Relaxed structures from a DFT study of an adlayer of SiH3 on Co/Si-terminated CoSi(100)

They can include metastable forms and reference structures, such as a clean host or a free molecule. Learned potentials proposed many of the starting structures, and made any amorphous part.

A slab (Co48H24Si56), relaxed in rev-vdW-DF2 with the first 48 atoms held:
128
Lattice="12.4992 0 0 -3.1248 9.3744 0 0 0 25" pbc="T T F"
Co 0 2.219 6
Co 6.25 2.219 6
Co 3.125 5.344 6
Co 9.374 5.344 6
Co 0 8.469 6
Co 6.25 8.469 6
Si 0.983 0 6.055
Si 7.232 0 6.055
Si 4.107 3.125 6.055
Si 10.357 3.125 6.055
Si 0.983 6.25 6.055
Si 7.232 6.25 6.055
Si 4.687 0.58 6.874
Si 10.937 0.58 6.874
Co 2.468 1.562 6.929
Co 8.718 1.562 6.929
Si 1.562 3.704 6.874
Si 7.812 3.704 6.874
Co -0.657 4.687 6.929
Co 5.593 4.687 6.929
Si -1.562 6.829 6.874
Si 4.687 6.829 6.874
Co 2.468 7.812 6.929
Co 8.718 7.812 6.929
Co 4.687 2.468 8.21
Co 10.937 2.468 8.21
Co 1.562 5.593 8.21
Co 7.812 5.593 8.21
Co -1.562 8.718 8.21
Co 4.687 8.718 8.21
Si 0.58 1.562 8.264
Si 6.829 1.562 8.264
Si 3.704 4.687 8.264
Si 9.954 4.687 8.264
Si 0.58 7.812 8.264
Si 6.829 7.812 8.264
Co 5.344 0 9.139
Co 11.594 0 9.139
Si 3.125 0.983 9.084
Si 9.374 0.983 9.084
Co 2.219 3.125 9.139
Co 8.469 3.125 9.139
Si 0 4.107 9.084
Si 6.25 4.107 9.084
Co -0.906 6.25 9.139
Co 5.344 6.25 9.139
Si 3.125 7.232 9.084
Si 9.374 7.232 9.084
Co 0.01 2.219 10.415
Co 6.246 2.213 10.435
Co 3.112 5.335 10.44
Co 9.406 5.342 10.413
Co -0.013 8.458 10.426
Co 6.249 8.473 10.443
Si 4.108 3.123 10.508
Si 10.367 3.145 10.481
Si 0.967 6.223 10.515
Si 7.245 6.265 10.471
Si -2.148 9.371 10.485
Si 4.112 9.366 10.503
Si 4.707 0.608 11.275
Si 10.949 0.561 11.289
Co 2.486 1.533 11.308
Co 8.714 1.549 11.338
Si 1.566 3.694 11.319
Si 7.838 3.696 11.272
Co 5.603 4.682 11.324
Si -1.56 6.816 11.307
Si 4.721 6.846 11.284
Co 2.49 7.795 11.299
Co 8.715 7.832 11.345
Co -0.631 4.652 11.396
Co 7.859 5.568 12.548
Co 10.951 2.408 12.557
Si 0.566 1.583 12.748
Si 3.712 4.683 12.736
Si 0.582 7.831 12.688
Co -1.547 8.744 12.697
Si 6.851 1.577 12.754
Co 4.784 2.546 12.775
Co 1.559 5.577 12.762
Co 4.763 8.742 12.771
Si 9.999 4.637 12.88
Si 6.892 7.773 12.862
Si 3.173 7.093 13.346
Si 3.215 0.863 13.367
Co 2.281 3.001 13.441
Si 9.404 7.082 13.428
Co 2.231 9.31 13.417
Si 9.462 0.929 13.453
Co 8.484 3.028 13.525
Si 6.364 4.063 13.491
Co -0.904 6.24 13.469
Co 5.372 6.159 13.472
Si 0.031 3.913 13.66
Co 8.485 9.281 13.796
H 8.878 2.353 14.847
Si 0.87 6.242 14.93
H 4.871 6.372 14.886
Si -1.965 9.055 14.924
H 5.343 0.071 14.991
H 12.148 0.659 15.04
Si 3.955 2.944 14.966
H 2.24 3.107 15.004
Si 3.882 9.039 14.966
H -0.828 6.272 15.057
Si 6.41 5.676 15.464
H 1.788 0.841 15.649
Si 7.799 3.638 15.613
H 7.714 6.42 15.568
H 1.164 7.535 15.622
H 4.236 4.208 15.725
H 7.507 0.798 15.791
H 6.147 8.105 15.756
Si 7.379 8.961 15.822
H 1.25 5.2 15.941
H 3.847 7.882 15.925
H 4.177 1.851 15.966
H 10.815 2.511 15.974
Si -0.56 3.482 15.952
H -1.979 7.981 15.962
H 9.96 0.858 16.405
H 7.045 2.655 16.452
H 8.827 4.292 16.489
H 0.588 2.853 16.683
H -1.034 4.667 16.729
H 5.745 5.669 16.812
H 8.261 8.394 16.893

A slab (Co48H24Si56), relaxed in rev-vdW-DF2 with the first 48 atoms held:
128
Lattice="12.4992 0 0 -3.1248 9.3744 0 0 0 25" pbc="T T F"
Co 0 2.219 6
Co 6.25 2.219 6
Co 3.125 5.344 6
Co 9.374 5.344 6
Co 0 8.469 6
Co 6.25 8.469 6
Si 0.983 0 6.055
Si 7.232 0 6.055
Si 4.107 3.125 6.055
Si 10.357 3.125 6.055
Si 0.983 6.25 6.055
Si 7.232 6.25 6.055
Si 4.687 0.58 6.874
Si 10.937 0.58 6.874
Co 2.468 1.562 6.929
Co 8.718 1.562 6.929
Si 1.562 3.704 6.874
Si 7.812 3.704 6.874
Co -0.657 4.687 6.929
Co 5.593 4.687 6.929
Si -1.562 6.829 6.874
Si 4.687 6.829 6.874
Co 2.468 7.812 6.929
Co 8.718 7.812 6.929
Co 4.687 2.468 8.21
Co 10.937 2.468 8.21
Co 1.562 5.593 8.21
Co 7.812 5.593 8.21
Co -1.562 8.718 8.21
Co 4.687 8.718 8.21
Si 0.58 1.562 8.264
Si 6.829 1.562 8.264
Si 3.704 4.687 8.264
Si 9.954 4.687 8.264
Si 0.58 7.812 8.264
Si 6.829 7.812 8.264
Co 5.344 0 9.139
Co 11.594 0 9.139
Si 3.125 0.983 9.084
Si 9.374 0.983 9.084
Co 2.219 3.125 9.139
Co 8.469 3.125 9.139
Si 0 4.107 9.084
Si 6.25 4.107 9.084
Co -0.906 6.25 9.139
Co 5.344 6.25 9.139
Si 3.125 7.232 9.084
Si 9.374 7.232 9.084
Co 0.015 2.223 10.415
Co 6.24 2.213 10.44
Co 3.111 5.338 10.438
Co 9.403 5.342 10.408
Co -0.008 8.469 10.418
Co 6.243 8.467 10.433
Si 0.981 0.015 10.477
Si 4.101 3.111 10.524
Si 10.366 3.136 10.484
Si 0.966 6.225 10.518
Si 7.24 6.25 10.457
Si 4.109 9.367 10.519
Si 10.943 0.547 11.297
Si 4.71 0.599 11.295
Si 1.566 3.698 11.32
Si 7.837 3.683 11.279
Co 5.59 4.676 11.323
Si -1.556 6.812 11.289
Si 4.717 6.852 11.284
Co 2.483 7.791 11.305
Co 8.712 7.806 11.314
Co 2.51 1.531 11.354
Co 8.709 1.544 11.352
Co -0.636 4.653 11.39
Co 7.858 5.562 12.53
Co 10.955 2.405 12.561
Co -1.583 8.736 12.624
Si 0.576 1.585 12.742
Si 3.708 4.685 12.744
Si 0.558 7.86 12.696
Si 6.857 1.573 12.798
Co 4.748 2.508 12.808
Co 1.556 5.592 12.758
Si 6.887 7.767 12.827
Co 4.797 8.752 12.799
Si 9.995 4.633 12.863
Si 3.182 7.087 13.346
Co 2.259 3.039 13.434
Si 9.433 7.067 13.402
Co 2.268 9.284 13.425
Si 3.202 0.811 13.524
Si 9.496 0.942 13.535
Co 8.492 3.033 13.534
Si 6.35 4.056 13.46
Co -0.909 6.231 13.453
Co 5.386 6.162 13.47
Co 8.549 9.191 13.566
Si 0.027 3.917 13.666
H 9.072 2.865 14.939
Si 0.826 6.267 14.925
H 4.928 6.407 14.891
Si -2.124 9.288 14.949
H 5.36 0.064 14.991
H 2.821 0.459 15.014
Si 3.908 3.006 14.99
H 2.206 3.088 15.013
H -0.887 6.343 15.03
Si 3.896 9 14.975
Si 6.459 5.655 15.437
H 9.559 0.859 15.493
H 7.829 6.274 15.524
Si 7.615 3.503 15.64
H 1.132 7.562 15.606
Si 7.575 9.174 15.587
H 0.971 1.2 15.72
H 4.196 4.295 15.702
H 7.514 0.74 15.827
Si -0.621 3.493 15.944
H 3.89 7.833 15.925
H 6.638 8.049 15.916
H -1.808 8.21 15.939
H 4.147 1.946 16.022
H 10.982 2.3 15.98
H 1.151 5.235 15.964
H 6.705 2.48 16.229
H -1.433 4.615 16.509
H 8.467 4.004 16.773
H 5.82 5.701 16.798
H 11.385 0.145 16.88
H 0.51 3.2 16.877

A slab (Co48H24Si56), relaxed in rev-vdW-DF2 with the first 48 atoms held:
128
Lattice="12.4992 0 0 -3.1248 9.3744 0 0 0 25" pbc="T T F"
Co 0 2.219 6
Co 6.25 2.219 6
Co 3.125 5.344 6
Co 9.374 5.344 6
Co 0 8.469 6
Co 6.25 8.469 6
Si 0.983 0 6.055
Si 7.232 0 6.055
Si 4.107 3.125 6.055
Si 10.357 3.125 6.055
Si 0.983 6.25 6.055
Si 7.232 6.25 6.055
Si 4.687 0.58 6.874
Si 10.937 0.58 6.874
Co 2.468 1.562 6.929
Co 8.718 1.562 6.929
Si 1.562 3.704 6.874
Si 7.812 3.704 6.874
Co -0.657 4.687 6.929
Co 5.593 4.687 6.929
Si -1.562 6.829 6.874
Si 4.687 6.829 6.874
Co 2.468 7.812 6.929
Co 8.718 7.812 6.929
Co 4.687 2.468 8.21
Co 10.937 2.468 8.21
Co 1.562 5.593 8.21
Co 7.812 5.593 8.21
Co -1.562 8.718 8.21
Co 4.687 8.718 8.21
Si 0.58 1.562 8.264
Si 6.829 1.562 8.264
Si 3.704 4.687 8.264
Si 9.954 4.687 8.264
Si 0.58 7.812 8.264
Si 6.829 7.812 8.264
Co 5.344 0 9.139
Co 11.594 0 9.139
Si 3.125 0.983 9.084
Si 9.374 0.983 9.084
Co 2.219 3.125 9.139
Co 8.469 3.125 9.139
Si 0 4.107 9.084
Si 6.25 4.107 9.084
Co -0.906 6.25 9.139
Co 5.344 6.25 9.139
Si 3.125 7.232 9.084
Si 9.374 7.232 9.084
Co 0.018 2.22 10.418
Co 6.237 2.212 10.438
Co 3.107 5.342 10.442
Co 9.399 5.344 10.413
Co -0.004 8.469 10.429
Co 6.267 8.46 10.401
Si 0.985 0.01 10.489
Si 7.238 0.003 10.47
Si 4.097 3.11 10.531
Si 10.369 3.142 10.475
Si 0.967 6.233 10.527
Si 7.242 6.247 10.462
Si 10.941 0.543 11.288
Si 4.712 0.598 11.307
Co 8.711 1.559 11.309
Si 1.563 3.71 11.315
Si 7.828 3.679 11.281
Co 5.581 4.671 11.346
Si -1.562 6.827 11.296
Si 4.714 6.82 11.268
Co 2.466 7.81 11.347
Co 8.717 7.808 11.325
Co 2.514 1.531 11.37
Co -0.636 4.661 11.393
Co 7.836 5.546 12.544
Co 10.942 2.404 12.551
Co 4.76 8.7 12.565
Si 0.565 1.567 12.74
Si 0.555 7.868 12.718
Co -1.59 8.755 12.678
Si 6.88 1.498 12.812
Co 4.73 2.466 12.806
Si 9.974 4.636 12.837
Si 3.706 4.714 12.762
Co 1.575 5.619 12.788
Si 6.857 7.752 12.806
Si 9.445 0.884 13.44
Co 2.23 3.06 13.423
Si 9.393 7.076 13.414
Si 3.244 7.152 13.432
Co 8.508 2.984 13.515
Si 6.332 4.013 13.477
Co 5.383 6.179 13.511
Co -0.945 6.259 13.463
Co 2.305 9.261 13.531
Si 3.185 0.824 13.573
Si 0 3.875 13.622
Co 8.463 9.204 13.585
H 6.013 0.578 14.772
H 9.152 3.116 14.895
Si 0.773 6.028 14.858
H 5.25 6.748 14.926
H 2.167 3.068 15.004
Si 3.87 3.066 14.968
Si -2.238 9.261 14.958
H 2.891 0.552 15.063
H -0.907 6.331 15.051
Si 6.357 5.462 15.475
Si 7.548 3.205 15.576
H 4.09 4.398 15.622
H 7.763 5.958 15.634
Si 2.103 8.595 15.62
H 0.973 1.191 15.691
H 0.947 7.454 15.673
Si 7.524 9.151 15.685
H 9.395 0.652 15.782
H 10.961 2.202 15.904
Si -0.701 3.432 15.899
H 6.771 1.987 15.986
H 6.922 7.831 16.045
H -1.869 8.209 15.96
H 4.157 2.076 16.052
H 1.129 5.275 16.099
H 3.184 7.829 16.33
H 10.92 4.525 16.425
H 4.536 0.018 16.683
H 8.226 3.681 16.83
H 5.679 5.44 16.811
H 11.45 0.16 16.903
H 0.416 3.207 16.869

A slab (Co48H27Si57), relaxed in rev-vdW-DF2 with the first 48 atoms held:
132
Lattice="12.4992 0 0 -3.1248 9.3744 0 0 0 25" pbc="T T F"
Co 0 2.219 6
Co 6.25 2.219 6
Co 3.125 5.344 6
Co 9.374 5.344 6
Co 0 8.469 6
Co 6.25 8.469 6
Si 0.983 0 6.055
Si 7.232 0 6.055
Si 4.107 3.125 6.055
Si 10.357 3.125 6.055
Si 0.983 6.25 6.055
Si 7.232 6.25 6.055
Si 4.687 0.58 6.874
Si 10.937 0.58 6.874
Co 2.468 1.562 6.929
Co 8.718 1.562 6.929
Si 1.562 3.704 6.874
Si 7.812 3.704 6.874
Co -0.657 4.687 6.929
Co 5.593 4.687 6.929
Si -1.562 6.829 6.874
Si 4.687 6.829 6.874
Co 2.468 7.812 6.929
Co 8.718 7.812 6.929
Co 4.687 2.468 8.21
Co 10.937 2.468 8.21
Co 1.562 5.593 8.21
Co 7.812 5.593 8.21
Co -1.562 8.718 8.21
Co 4.687 8.718 8.21
Si 0.58 1.562 8.264
Si 6.829 1.562 8.264
Si 3.704 4.687 8.264
Si 9.954 4.687 8.264
Si 0.58 7.812 8.264
Si 6.829 7.812 8.264
Co 5.344 0 9.139
Co 11.594 0 9.139
Si 3.125 0.983 9.084
Si 9.374 0.983 9.084
Co 2.219 3.125 9.139
Co 8.469 3.125 9.139
Si 0 4.107 9.084
Si 6.25 4.107 9.084
Co -0.906 6.25 9.139
Co 5.344 6.25 9.139
Si 3.125 7.232 9.084
Si 9.374 7.232 9.084
Co 0.008 2.224 10.412
Co 6.232 2.209 10.434
Co 3.115 5.343 10.421
Co 9.41 5.349 10.41
Co -0.008 8.462 10.43
Co 6.249 8.468 10.432
Si 4.094 3.108 10.518
Si 10.367 3.143 10.473
Si 0.964 6.245 10.503
Si 7.246 6.259 10.468
Si -2.144 9.369 10.491
Si 4.103 9.355 10.512
Si 4.71 0.578 11.303
Si 10.945 0.563 11.287
Co 8.705 1.548 11.328
Si 1.557 3.693 11.297
Si 7.826 3.685 11.267
Co 5.589 4.675 11.315
Si 4.718 6.835 11.277
Co 2.492 7.779 11.337
Co 8.719 7.812 11.348
Co 2.505 1.513 11.358
Co -0.644 4.671 11.385
Si -1.559 6.793 11.359
Co 7.868 5.551 12.535
Co 10.95 2.448 12.56
Si 0.564 1.615 12.724
Si 3.693 4.707 12.726
Co 1.535 5.568 12.665
Si 0.562 7.839 12.742
Co -1.602 8.697 12.658
Si 6.838 1.567 12.758
Co 4.729 2.5 12.776
Si 9.993 4.613 12.818
Si 6.883 7.759 12.841
Co 4.768 8.699 12.751
Si 9.473 0.928 13.432
Co 2.259 3.044 13.39
Si 6.338 4.055 13.434
Si 3.198 7.049 13.436
Co 2.291 9.299 13.435
Si 3.206 0.8 13.529
Co 8.45 3 13.534
Co 5.398 6.153 13.473
Si 9.312 7.149 13.544
Co -0.818 6.117 13.573
Co 8.462 9.305 13.551
Si 0.05 3.898 13.749
Si 0.957 0.014 14.883
H 8.924 2.601 14.939
Si 1.238 6.271 14.898
H 5.151 6.616 14.902
H 5.434 0.053 15.023
H 2.89 0.528 15.02
Si 3.899 3.004 14.951
H 2.213 3.082 14.959
H 2.886 6.736 14.998
Si 3.983 9.092 14.955
H -0.767 6.21 15.147
Si 10.088 6.086 15.427
H 9.701 4.658 15.547
Si 6.325 5.513 15.51
H 0.991 1.309 15.624
Si 7.462 3.335 15.617
H 4.155 4.313 15.632
H 7.726 0.842 15.699
H 7.633 6.209 15.723
H 0.997 7.519 15.7
Si 7.648 9.227 15.714
H 1.527 5.181 15.882
H 6.697 8.095 15.943
H -1.718 8.378 15.88
H 4.105 1.975 16.02
H 6.407 2.357 16.005
H 4.048 7.995 15.978
H 9.935 1.033 16.116
Si -0.27 3.511 16.142
H 11.153 2.517 16.412
H 0.979 3.053 16.828
H 5.586 5.504 16.818
H 10.232 6.637 16.809
H 8.223 3.639 16.878
H -0.683 4.748 16.881
H 8.64 9.121 16.851

A slab (Co48H27Si57), relaxed in rev-vdW-DF2 with the first 48 atoms held:
132
Lattice="12.4992 0 0 -3.1248 9.3744 0 0 0 25" pbc="T T F"
Co 0 2.219 6
Co 6.25 2.219 6
Co 3.125 5.344 6
Co 9.374 5.344 6
Co 0 8.469 6
Co 6.25 8.469 6
Si 0.983 0 6.055
Si 7.232 0 6.055
Si 4.107 3.125 6.055
Si 10.357 3.125 6.055
Si 0.983 6.25 6.055
Si 7.232 6.25 6.055
Si 4.687 0.58 6.874
Si 10.937 0.58 6.874
Co 2.468 1.562 6.929
Co 8.718 1.562 6.929
Si 1.562 3.704 6.874
Si 7.812 3.704 6.874
Co -0.657 4.687 6.929
Co 5.593 4.687 6.929
Si -1.562 6.829 6.874
Si 4.687 6.829 6.874
Co 2.468 7.812 6.929
Co 8.718 7.812 6.929
Co 4.687 2.468 8.21
Co 10.937 2.468 8.21
Co 1.562 5.593 8.21
Co 7.812 5.593 8.21
Co -1.562 8.718 8.21
Co 4.687 8.718 8.21
Si 0.58 1.562 8.264
Si 6.829 1.562 8.264
Si 3.704 4.687 8.264
Si 9.954 4.687 8.264
Si 0.58 7.812 8.264
Si 6.829 7.812 8.264
Co 5.344 0 9.139
Co 11.594 0 9.139
Si 3.125 0.983 9.084
Si 9.374 0.983 9.084
Co 2.219 3.125 9.139
Co 8.469 3.125 9.139
Si 0 4.107 9.084
Si 6.25 4.107 9.084
Co -0.906 6.25 9.139
Co 5.344 6.25 9.139
Si 3.125 7.232 9.084
Si 9.374 7.232 9.084
Co 0.006 2.213 10.406
Co 6.243 2.217 10.435
Co 3.117 5.345 10.429
Co 9.396 5.349 10.409
Co -0.018 8.467 10.42
Co 6.25 8.469 10.433
Si 4.102 3.111 10.513
Si 10.36 3.13 10.478
Si 0.96 6.235 10.508
Si 7.247 6.263 10.476
Si -2.159 9.358 10.503
Si 4.117 9.367 10.524
Si 10.934 0.533 11.313
Si 4.715 0.591 11.286
Co 2.51 1.509 11.346
Si 1.562 3.689 11.289
Si 7.841 3.698 11.282
Co 5.594 4.688 11.308
Si -1.579 6.789 11.328
Si 4.725 6.862 11.286
Co 2.485 7.798 11.297
Co 8.701 1.551 11.358
Co -0.637 4.639 11.367
Co 8.721 7.785 11.359
Co 10.942 2.421 12.552
Co 7.877 5.579 12.559
Si 0.56 1.591 12.699
Si 3.714 4.677 12.723
Co 1.586 5.576 12.692
Si 0.562 7.848 12.692
Co -1.599 8.677 12.659
Si 6.862 1.565 12.802
Co 4.737 2.49 12.777
Co 4.819 8.749 12.815
Si 9.993 4.657 12.857
Si 6.919 7.752 12.89
Si 3.182 7.083 13.331
Co 2.255 3.034 13.374
Si 6.334 4.074 13.402
Co -0.802 6.15 13.428
Co 2.281 9.28 13.427
Si 3.205 0.792 13.495
Co 8.475 3.053 13.536
Co 5.341 6.156 13.47
Co 8.546 9.236 13.533
Si 9.498 0.978 13.587
Si 0.035 3.896 13.668
Si 9.465 7.01 13.783
Si 1.027 0.063 14.875
H 2.187 3.11 14.945
H 9.104 3.439 14.854
Si 0.941 6.237 14.887
H 4.992 6.457 14.93
H 5.388 0.07 14.997
H 2.854 0.516 14.998
Si 3.869 2.964 14.951
H -0.757 6.254 14.989
Si 3.909 8.956 14.986
H 9.534 0.931 15.364
Si 6.206 5.395 15.523
H 0.978 1.373 15.582
Si 7.387 3.19 15.551
H 4.142 4.265 15.642
H 7.446 6.198 15.636
H 1.167 7.524 15.613
Si 7.594 9.235 15.555
H 6.239 2.26 15.78
H 7.582 0.658 15.866
H 1.353 5.184 15.876
H 3.84 7.787 15.931
H 6.64 8.151 15.949
H -1.712 8.464 15.936
H 4.019 1.935 16.029
Si -0.47 3.475 15.999
H 10.909 2.489 16.073
Si 9.538 6.5 16.185
H 9.239 5.055 16.393
H -0.952 4.679 16.721
H 11.329 0.392 16.816
H 0.678 2.956 16.804
H -1.604 6.686 16.792
H 8.059 3.302 16.89
H 5.514 5.425 16.855
H 8.634 7.316 17.065

A slab (Co48H27Si57), relaxed in rev-vdW-DF2 with the first 48 atoms held:
132
Lattice="12.4992 0 0 -3.1248 9.3744 0 0 0 25" pbc="T T F"
Co 0 2.219 6
Co 6.25 2.219 6
Co 3.125 5.344 6
Co 9.374 5.344 6
Co 0 8.469 6
Co 6.25 8.469 6
Si 0.983 0 6.055
Si 7.232 0 6.055
Si 4.107 3.125 6.055
Si 10.357 3.125 6.055
Si 0.983 6.25 6.055
Si 7.232 6.25 6.055
Si 4.687 0.58 6.874
Si 10.937 0.58 6.874
Co 2.468 1.562 6.929
Co 8.718 1.562 6.929
Si 1.562 3.704 6.874
Si 7.812 3.704 6.874
Co -0.657 4.687 6.929
Co 5.593 4.687 6.929
Si -1.562 6.829 6.874
Si 4.687 6.829 6.874
Co 2.468 7.812 6.929
Co 8.718 7.812 6.929
Co 4.687 2.468 8.21
Co 10.937 2.468 8.21
Co 1.562 5.593 8.21
Co 7.812 5.593 8.21
Co -1.562 8.718 8.21
Co 4.687 8.718 8.21
Si 0.58 1.562 8.264
Si 6.829 1.562 8.264
Si 3.704 4.687 8.264
Si 9.954 4.687 8.264
Si 0.58 7.812 8.264
Si 6.829 7.812 8.264
Co 5.344 0 9.139
Co 11.594 0 9.139
Si 3.125 0.983 9.084
Si 9.374 0.983 9.084
Co 2.219 3.125 9.139
Co 8.469 3.125 9.139
Si 0 4.107 9.084
Si 6.25 4.107 9.084
Co -0.906 6.25 9.139
Co 5.344 6.25 9.139
Si 3.125 7.232 9.084
Si 9.374 7.232 9.084
Co 0.003 2.212 10.409
Co 6.24 2.217 10.436
Co 3.116 5.346 10.43
Co 9.393 5.351 10.416
Co -0.015 8.466 10.428
Co 6.276 8.462 10.404
Si 7.245 0.005 10.473
Si 4.1 3.112 10.521
Si 10.359 3.137 10.477
Si 0.963 6.241 10.514
Si 7.25 6.254 10.481
Si -2.156 9.354 10.507
Si 10.934 0.534 11.299
Si 4.708 0.597 11.292
Co 8.704 1.563 11.319
Si 1.556 3.703 11.288
Si 7.831 3.693 11.289
Co 5.592 4.681 11.335
Si -1.576 6.795 11.334
Si 4.72 6.83 11.266
Co 2.47 7.82 11.331
Co 2.506 1.514 11.355
Co -0.637 4.643 11.372
Co 8.726 7.781 11.377
Co 10.919 2.417 12.557
Co 7.859 5.561 12.578
Co 4.774 8.705 12.572
Si 0.547 1.584 12.69
Si 3.719 4.703 12.734
Co 1.623 5.61 12.71
Si 0.556 7.856 12.707
Co -1.611 8.692 12.695
Si 6.876 1.496 12.809
Co 4.723 2.462 12.779
Si 9.981 4.654 12.858
Si 6.878 7.747 12.85
Co 2.224 3.06 13.373
Co -0.813 6.171 13.441
Si 3.242 7.162 13.409
Si 3.175 0.814 13.527
Si 9.432 0.916 13.512
Co 8.466 3.015 13.525
Si 6.325 4.026 13.454
Co 5.348 6.172 13.51
Co 2.287 9.261 13.52
Co 8.476 9.251 13.528
Si -0.014 3.854 13.65
Si 9.437 7.022 13.765
H 5.968 0.597 14.76
Si 0.935 5.983 14.808
Si 0.922 0.063 14.872
Si 3.85 3.033 14.925
H 9.068 3.127 14.93
H 5.125 6.703 14.93
H 2.858 0.596 15.031
H 2.169 3.065 14.954
H -0.735 6.265 15.01
H 9.239 0.674 15.298
H 0.923 1.396 15.534
Si 6.121 5.358 15.521
Si 7.459 9.177 15.525
Si 7.436 3.161 15.573
H 4.033 4.373 15.57
Si 2.103 8.591 15.608
H 7.452 5.977 15.739
H 1.029 7.374 15.697
H 6.671 1.908 15.895
H 6.674 7.974 15.922
H 4.126 2.066 16.034
Si -0.498 3.452 16.016
H 1.381 5.203 16.004
H -1.787 8.515 15.968
H 10.856 2.498 16.108
Si 9.565 6.504 16.154
H 9.347 5.038 16.285
H 3.226 7.918 16.345
H 1.332 9.354 16.644
H 11.086 0.423 16.794
H 0.656 2.917 16.804
H -0.923 4.671 16.753
H 5.417 5.347 16.842
H -1.583 6.72 16.768
H 8.047 3.552 16.888
H 8.636 7.244 17.076

A slab (Co48H27Si57), relaxed in rev-vdW-DF2 with the first 48 atoms held:
132
Lattice="12.4992 0 0 -3.1248 9.3744 0 0 0 25" pbc="T T F"
Co 0 2.219 6
Co 6.25 2.219 6
Co 3.125 5.344 6
Co 9.374 5.344 6
Co 0 8.469 6
Co 6.25 8.469 6
Si 0.983 0 6.055
Si 7.232 0 6.055
Si 4.107 3.125 6.055
Si 10.357 3.125 6.055
Si 0.983 6.25 6.055
Si 7.232 6.25 6.055
Si 4.687 0.58 6.874
Si 10.937 0.58 6.874
Co 2.468 1.562 6.929
Co 8.718 1.562 6.929
Si 1.562 3.704 6.874
Si 7.812 3.704 6.874
Co -0.657 4.687 6.929
Co 5.593 4.687 6.929
Si -1.562 6.829 6.874
Si 4.687 6.829 6.874
Co 2.468 7.812 6.929
Co 8.718 7.812 6.929
Co 4.687 2.468 8.21
Co 10.937 2.468 8.21
Co 1.562 5.593 8.21
Co 7.812 5.593 8.21
Co -1.562 8.718 8.21
Co 4.687 8.718 8.21
Si 0.58 1.562 8.264
Si 6.829 1.562 8.264
Si 3.704 4.687 8.264
Si 9.954 4.687 8.264
Si 0.58 7.812 8.264
Si 6.829 7.812 8.264
Co 5.344 0 9.139
Co 11.594 0 9.139
Si 3.125 0.983 9.084
Si 9.374 0.983 9.084
Co 2.219 3.125 9.139
Co 8.469 3.125 9.139
Si 0 4.107 9.084
Si 6.25 4.107 9.084
Co -0.906 6.25 9.139
Co 5.344 6.25 9.139
Si 3.125 7.232 9.084
Si 9.374 7.232 9.084
Co 0.009 2.222 10.414
Co 6.228 2.196 10.45
Co 9.402 5.35 10.401
Co 3.138 5.35 10.414
Co -0.003 8.47 10.432
Co 6.256 8.472 10.428
Si 0.984 -0.001 10.496
Si 4.1 3.1 10.518
Si 10.365 3.14 10.473
Si 0.973 6.258 10.489
Si 7.246 6.268 10.468
Si 4.109 9.364 10.502
Si 4.704 0.559 11.331
Si 10.948 0.574 11.291
Co 8.708 1.554 11.329
Si 1.564 3.688 11.289
Si 7.82 3.689 11.265
Co 5.586 4.675 11.315
Si -1.56 6.801 11.338
Si 4.719 6.837 11.281
Co 2.471 7.824 11.343
Co 8.726 7.82 11.345
Co 2.508 1.519 11.364
Co -0.646 4.662 11.353
Co 7.848 5.558 12.532
Co 10.963 2.47 12.566
Co 1.568 5.568 12.574
Si 0.569 1.651 12.749
Si 3.7 4.685 12.723
Co -1.57 8.712 12.654
Co 4.797 8.698 12.713
Si 6.847 1.534 12.775
Co 4.732 2.42 12.794
Si 9.976 4.617 12.812
Si 0.587 7.747 12.849
Si 6.895 7.751 12.856
Si 9.48 0.943 13.424
Co 2.29 3.058 13.403
Si 6.324 4.049 13.418
Si 3.169 7.032 13.375
Si 3.184 0.789 13.531
Co 8.428 3.018 13.533
Co -0.885 6.105 13.472
Co 5.366 6.143 13.495
Si 9.32 7.15 13.529
Co 8.464 9.328 13.534
Si 0.117 4.014 13.733
Co 2.339 9.189 13.686
H 5.476 0.66 14.908
H 8.921 2.674 14.947
H 4.959 6.443 14.933
Si 4.32 9.096 14.898
Si -2.176 9.355 14.854
H 2.916 0.594 15.029
Si 3.905 3.026 14.982
H 2.225 3.099 14.982
H -0.649 6.234 15.033
Si 10.216 6.089 15.375
H 9.611 4.739 15.467
H 1.018 1.266 15.604
Si 6.372 5.621 15.556
H 7.755 0.909 15.737
Si 7.532 3.476 15.668
H 4.188 4.319 15.672
Si 1.738 8.139 15.703
Si 10.918 0.109 15.752
H 7.517 6.562 15.775
H 0.262 7.976 15.831
H -1.721 8.337 15.834
H 2.315 6.753 15.859
H 4.343 7.997 15.916
H 4.106 1.986 16.043
H 6.471 2.484 16.037
H 6.527 8.706 15.998
Si 0.118 3.897 16.133
H 10.629 1.512 16.207
H 1.027 5.033 16.482
H 0.68 2.676 16.782
H -1.201 4.162 16.792
H 5.593 5.569 16.843
H -2.137 6.6 16.772
H 8.707 8.938 16.828
H 8.335 3.659 16.928
H 2.189 8.887 16.924
